Relaxed structures: P63/mcm Ta5N6(0001) on F-43m AlSb(111)B

3 cells of Ta5N6(0001) on 4 of AlSb(111)B, with [01-10] along [10-1]; the film is strained by −2.7% and −2.7% in the plane and +2.1% along its normal. The learned potential PET-MAD placed the film on the substrate, for up to three pairs of terminations. DFT then relaxed up to 6 Å on each side of the interface, with the rest of the substrate held and the rest of the film rigid, and the same atoms of each slab alone.

The interface (28 Al, 54 N, 28 Sb and 45 Ta atoms), relaxed in r2SCAN+rVV10:
155
Lattice="8.7189 0 0 4.3594 7.5508 0 0 0 53.76" pbc="T T F"
Sb 4.366 0.295 7.23
Sb 2.45 3.615 7.228
Sb 6.287 3.62 7.23
Al 8.725 2.696 7.272
Al 6.704 6.192 7.27
Al 10.739 6.187 7.276
Sb 4.363 7.543 7.363
Al 4.37 0.004 9.916
Al 2.187 3.78 9.915
Al 6.548 3.781 9.915
Al 0.009 0.005 10.071
Sb 2.207 1.273 10.88
Sb 6.532 1.274 10.879
Sb 4.367 5.019 10.879
Sb 8.728 5.04 10.856
Al 2.18 1.258 13.534
Al 6.539 1.258 13.534
Al 4.359 5.034 13.534
Al 8.719 5.034 13.534
Sb 4.359 2.517 14.424
Sb 8.719 2.517 14.424
Sb 6.539 6.292 14.424
Sb 10.899 6.292 14.424
Al 4.359 2.517 17.093
Al 8.719 2.517 17.093
Al 6.539 6.292 17.093
Al 10.899 6.292 17.093
Sb 0 0 17.983
Sb 4.359 0 17.983
Sb 2.18 3.775 17.983
Sb 6.539 3.775 17.983
Al 0 0 20.653
Al 4.359 0 20.653
Al 2.18 3.775 20.653
Al 6.539 3.775 20.653
Sb 2.18 1.258 21.543
Sb 6.539 1.258 21.543
Sb 4.359 5.034 21.543
Sb 8.719 5.034 21.543
Al 2.18 1.258 24.212
Al 6.539 1.258 24.212
Al 4.359 5.034 24.212
Al 8.719 5.034 24.212
Sb 4.36 2.518 25.095
Sb 8.732 2.513 25.113
Sb 6.538 6.285 25.058
Sb 10.898 6.303 25.091
Al 6.557 6.238 27.709
Al 10.867 6.271 27.748
Al 4.366 2.506 27.752
Al 8.712 2.547 27.785
Sb 4.384 7.537 28.647
Sb 2.209 3.788 28.694
Sb 6.543 3.752 28.696
Sb 8.68 7.539 28.673
Al 8.733 0.033 31.259
Ta 7.246 2.711 31.256
Ta 11.499 4.934 31.256
Ta 7.449 7.519 31.255
N 4.305 5.914 32.147
N 1.483 0.804 32.156
N 7.323 0.909 32.16
N 4.376 0.868 32.287
N 2.917 3.374 32.288
N 5.821 3.388 32.29
N 8.7 3.406 32.267
N 7.317 5.915 32.265
N 10.177 5.854 32.265
Ta 2.892 1.731 33.614
Ta 5.814 1.666 33.614
Ta 8.768 1.713 33.635
Ta 4.411 4.229 33.615
Ta 7.261 4.266 33.65
Ta 5.815 6.702 33.631
Ta 11.61 6.765 33.629
Ta 10.149 4.182 33.651
Ta 8.781 6.728 33.652
N 1.472 0.837 34.976
N 4.346 0.88 34.98
N 7.292 0.879 34.976
N 2.935 3.396 34.98
N 5.827 3.353 34.981
N 8.703 3.383 34.995
N 4.346 5.909 34.968
N 7.284 5.92 34.991
N 10.199 5.872 34.994
Ta 2.925 0.025 36.27
Ta 8.73 0.029 36.28
Ta 4.375 2.549 36.28
Ta 7.28 2.537 36.273
Ta 2.931 5.059 36.271
Ta 8.732 5.068 36.295
N 2.94 1.699 37.562
N 5.831 1.726 37.561
N 8.724 1.701 37.559
N 4.364 4.218 37.559
N 7.3 4.216 37.562
N 10.19 4.243 37.561
N 8.724 6.735 37.559
N 11.659 6.733 37.562
N 5.831 6.76 37.561
Ta 1.473 0.904 38.914
Ta 4.408 0.851 38.913
Ta 7.255 0.854 38.912
Ta 2.896 3.371 38.912
Ta 5.832 3.421 38.914
Ta 8.768 3.368 38.913
Ta 4.408 5.884 38.913
Ta 7.255 5.888 38.912
Ta 10.192 5.938 38.914
N 2.942 1.701 40.266
N 5.833 1.726 40.268
N 8.723 1.698 40.266
N 4.363 4.215 40.266
N 7.302 4.218 40.266
N 10.193 4.243 40.268
N 8.723 6.732 40.266
N 11.661 6.735 40.266
N 5.833 6.76 40.268
Ta 0.02 0.025 41.587
Ta 2.927 0.029 41.584
Ta 4.38 2.542 41.587
Ta 7.286 2.546 41.584
Ta 2.927 5.063 41.584
Ta 8.739 5.059 41.587
N 1.481 0.86 42.884
N 4.368 0.867 42.883
N 7.291 0.88 42.884
N 2.931 3.397 42.884
N 5.84 3.377 42.884
N 8.728 3.384 42.883
N 4.368 5.9 42.883
N 7.291 5.914 42.884
N 10.199 5.894 42.884
Ta 2.913 1.747 44.223
Ta 5.804 1.676 44.223
Ta 8.781 1.7 44.224
Ta 4.422 4.217 44.224
Ta 10.164 4.193 44.223
Ta 7.272 4.264 44.223
Ta 5.804 6.71 44.223
Ta 8.781 6.734 44.224
Ta 11.631 6.781 44.223
N 1.507 0.839 45.6
N 4.336 0.856 45.6
N 7.295 0.911 45.593
N 2.935 3.428 45.593
N 5.866 3.356 45.6
N 8.696 3.373 45.6
N 4.336 5.89 45.6
N 7.295 5.945 45.593
N 10.226 5.873 45.6
Ta 2.928 0.026 46.547
Ta 7.287 2.543 46.547
Ta 2.928 5.06 46.547

The strained slab of P63/mcm Ta5N6(0001) alone (54 N and 45 Ta atoms), relaxed in r2SCAN+rVV10:
99
Lattice="8.7189 0 0 4.3594 7.5508 0 0 0 28.8" pbc="T T F"
Ta 2.915 0.015 6.817
Ta 7.275 2.531 6.818
Ta 2.915 5.048 6.818
N 1.484 0.829 7.767
N 4.337 0.849 7.765
N 7.285 0.882 7.765
N 5.843 3.346 7.767
N 2.925 3.399 7.765
N 8.696 3.366 7.765
N 4.337 5.883 7.765
N 7.285 5.916 7.765
N 10.202 5.863 7.767
Ta 2.9 1.739 9.132
Ta 5.788 1.654 9.13
Ta 8.776 1.68 9.134
Ta 4.417 4.197 9.134
Ta 10.148 4.171 9.13
Ta 7.259 4.256 9.132
Ta 5.788 6.688 9.13
Ta 8.776 6.713 9.134
Ta 11.618 6.772 9.132
N 1.474 0.831 10.492
N 4.346 0.854 10.494
N 7.276 0.87 10.484
N 5.833 3.348 10.492
N 2.917 3.387 10.484
N 8.705 3.371 10.494
N 4.346 5.888 10.494
N 7.276 5.904 10.484
N 10.192 5.865 10.492
Ta 2.921 0.002 11.751
Ta 8.724 0.028 11.77
Ta 4.365 2.545 11.77
Ta 7.28 2.519 11.751
Ta 2.921 5.036 11.751
Ta 8.725 5.062 11.77
N 2.939 1.687 13.048
N 5.829 1.714 13.047
N 8.722 1.689 13.045
N 4.363 4.206 13.045
N 7.298 4.203 13.048
N 10.189 4.231 13.047
N 5.829 6.748 13.047
N 8.722 6.723 13.045
N 11.658 6.72 13.048
Ta 4.407 0.839 14.399
Ta 7.254 0.842 14.398
Ta 1.471 0.892 14.4
Ta 2.894 3.359 14.398
Ta 5.831 3.409 14.4
Ta 8.766 3.355 14.399
Ta 4.407 5.872 14.399
Ta 7.254 5.876 14.398
Ta 10.19 5.926 14.4
N 2.941 1.689 15.752
N 5.831 1.714 15.754
N 8.721 1.686 15.752
N 4.362 4.202 15.752
N 7.3 4.206 15.752
N 10.191 4.231 15.754
N 5.831 6.747 15.754
N 8.721 6.72 15.752
N 11.66 6.723 15.752
Ta 0.019 0.013 17.073
Ta 2.925 0.017 17.07
Ta 4.378 2.53 17.073
Ta 7.285 2.534 17.07
Ta 8.738 5.047 17.073
Ta 2.925 5.051 17.07
N 1.479 0.848 18.37
N 4.367 0.854 18.369
N 7.289 0.868 18.37
N 2.93 3.385 18.37
N 5.838 3.365 18.37
N 8.726 3.371 18.369
N 4.367 5.888 18.369
N 7.289 5.902 18.37
N 10.198 5.882 18.37
Ta 2.911 1.735 19.709
Ta 5.803 1.664 19.709
Ta 8.78 1.688 19.71
Ta 4.42 4.205 19.71
Ta 10.162 4.181 19.709
Ta 7.27 4.252 19.709
Ta 5.803 6.698 19.709
Ta 8.78 6.721 19.71
Ta 11.63 6.769 19.709
N 1.505 0.827 21.086
N 4.335 0.844 21.086
N 7.293 0.899 21.079
N 5.865 3.344 21.086
N 2.934 3.416 21.079
N 8.694 3.361 21.086
N 4.335 5.878 21.086
N 7.293 5.933 21.079
N 10.224 5.861 21.086
Ta 2.926 0.014 22.033
Ta 7.286 2.531 22.033
Ta 2.926 5.048 22.033

The interface (28 Al, 54 N, 28 Sb and 45 Ta atoms), relaxed in r2SCAN+rVV10:
155
Lattice="8.7189 0 0 4.3594 7.5508 0 0 0 56" pbc="T T F"
Sb 10.893 6.286 7.495
Al 10.906 4.044 9.19
Al 8.959 7.416 9.191
Al 12.836 7.406 9.18
Sb 2.177 1.254 9.715
Al 6.551 3.777 10.121
Sb 6.549 1.226 10.411
Sb 4.338 5.048 10.413
Sb 8.759 5.053 10.415
Al 2.179 1.258 12.679
Al 6.539 1.267 13.048
Al 4.367 5.029 13.049
Al 8.71 5.029 13.051
Sb 4.359 2.517 13.83
Sb 8.719 2.517 13.83
Sb 6.539 6.292 13.83
Sb 10.899 6.292 13.83
Al 4.359 2.517 16.499
Al 8.719 2.517 16.499
Al 6.539 6.292 16.499
Al 10.899 6.292 16.499
Sb 0 0 17.389
Sb 4.359 0 17.389
Sb 2.18 3.775 17.389
Sb 6.539 3.775 17.389
Al 0 0 20.059
Al 4.359 0 20.059
Al 2.18 3.775 20.059
Al 6.539 3.775 20.059
Sb 2.18 1.258 20.949
Sb 6.539 1.258 20.949
Sb 4.359 5.034 20.949
Sb 8.719 5.034 20.949
Al 2.18 1.258 23.618
Al 6.539 1.258 23.618
Al 4.359 5.034 23.618
Al 8.719 5.034 23.618
Sb 4.359 2.517 24.508
Sb 8.719 2.517 24.508
Sb 6.539 6.292 24.508
Sb 10.899 6.292 24.508
Al 4.304 2.488 27.148
Al 8.779 2.482 27.159
Al 6.534 6.368 27.159
Al 10.929 6.314 27.278
Sb 6.54 3.78 27.791
Sb 4.333 0.022 28.14
Sb 2.183 3.747 28.139
Sb 0.049 0.034 28.199
Al 6.556 3.796 30.374
Al 3.968 0.37 30.831
Al 2.299 3.268 30.83
Al 0.447 0.272 30.935
Sb 6.547 1.25 31.327
Sb 4.348 5.062 31.325
Sb 8.755 5.06 31.335
Ta 2.136 1.246 33.152
Ta 6.517 3.777 33.23
Ta 10.883 6.298 33.198
N 6.524 7.178 34.248
N 3.564 2.087 34.258
N 9.458 2.061 34.25
N 6.531 2.159 34.334
N 5.112 4.575 34.334
N 7.911 4.597 34.328
N 10.893 4.673 34.279
N 9.469 7.095 34.278
N 12.278 7.12 34.283
Ta 0.674 0.388 35.587
Ta 3.654 0.416 35.583
Ta 6.502 0.467 35.609
Ta 5.03 2.901 35.619
Ta 8.022 2.928 35.626
Ta 2.147 2.979 35.58
Ta 3.658 5.448 35.612
Ta 9.393 5.419 35.607
Ta 6.503 5.506 35.621
N 3.595 2.095 36.97
N 6.513 2.1 36.994
N 9.438 2.088 36.966
N 5.065 4.62 36.992
N 7.972 4.616 36.994
N 10.871 4.615 36.974
N 9.422 7.135 36.972
N 12.331 7.134 36.978
N 6.518 7.152 36.965
Ta 2.156 1.261 38.177
Ta 7.969 1.261 38.216
Ta 3.608 3.783 38.212
Ta 6.514 3.779 38.179
Ta 7.973 6.3 38.213
Ta 10.875 6.295 38.163
N 0.701 0.439 39.5
N 3.593 0.414 39.498
N 6.529 0.412 39.501
N 2.169 2.929 39.501
N 7.953 2.931 39.498
N 5.06 2.956 39.5
N 3.593 5.448 39.498
N 6.529 5.446 39.501
N 9.42 5.473 39.5
Ta 3.638 2.081 40.852
Ta 6.484 2.084 40.851
Ta 9.421 2.134 40.853
Ta 7.997 4.598 40.852
Ta 10.844 4.601 40.851
Ta 5.061 4.651 40.853
Ta 6.484 7.118 40.851
Ta 12.356 7.114 40.852
Ta 9.421 7.168 40.853
N 0.703 0.439 42.206
N 3.592 0.411 42.205
N 6.531 0.414 42.204
N 2.171 2.931 42.204
N 7.952 2.928 42.205
N 5.062 2.956 42.206
N 3.592 5.445 42.205
N 6.531 5.448 42.204
N 9.422 5.473 42.206
Ta 2.156 1.259 43.523
Ta 7.968 1.256 43.526
Ta 3.609 3.772 43.526
Ta 6.516 3.776 43.523
Ta 7.968 6.289 43.526
Ta 10.875 6.293 43.523
N 3.597 2.097 44.822
N 6.52 2.11 44.823
N 9.429 2.09 44.822
N 5.069 4.607 44.822
N 7.957 4.614 44.822
N 10.88 4.627 44.823
N 6.52 7.144 44.823
N 9.429 7.124 44.822
N 12.316 7.13 44.822
Ta 0.674 0.389 46.161
Ta 3.651 0.413 46.163
Ta 6.501 0.46 46.161
Ta 5.033 2.906 46.161
Ta 8.01 2.93 46.163
Ta 2.142 2.977 46.161
Ta 3.651 5.447 46.163
Ta 9.393 5.423 46.161
Ta 6.501 5.494 46.161
N 3.565 2.086 47.539
N 6.524 2.141 47.532
N 9.455 2.069 47.539
N 5.095 4.586 47.539
N 7.925 4.603 47.539
N 10.883 4.658 47.532
N 9.455 7.103 47.539
N 12.284 7.12 47.539
N 6.524 7.175 47.532
Ta 2.157 1.256 48.485
Ta 6.516 3.773 48.485
Ta 10.876 6.29 48.485
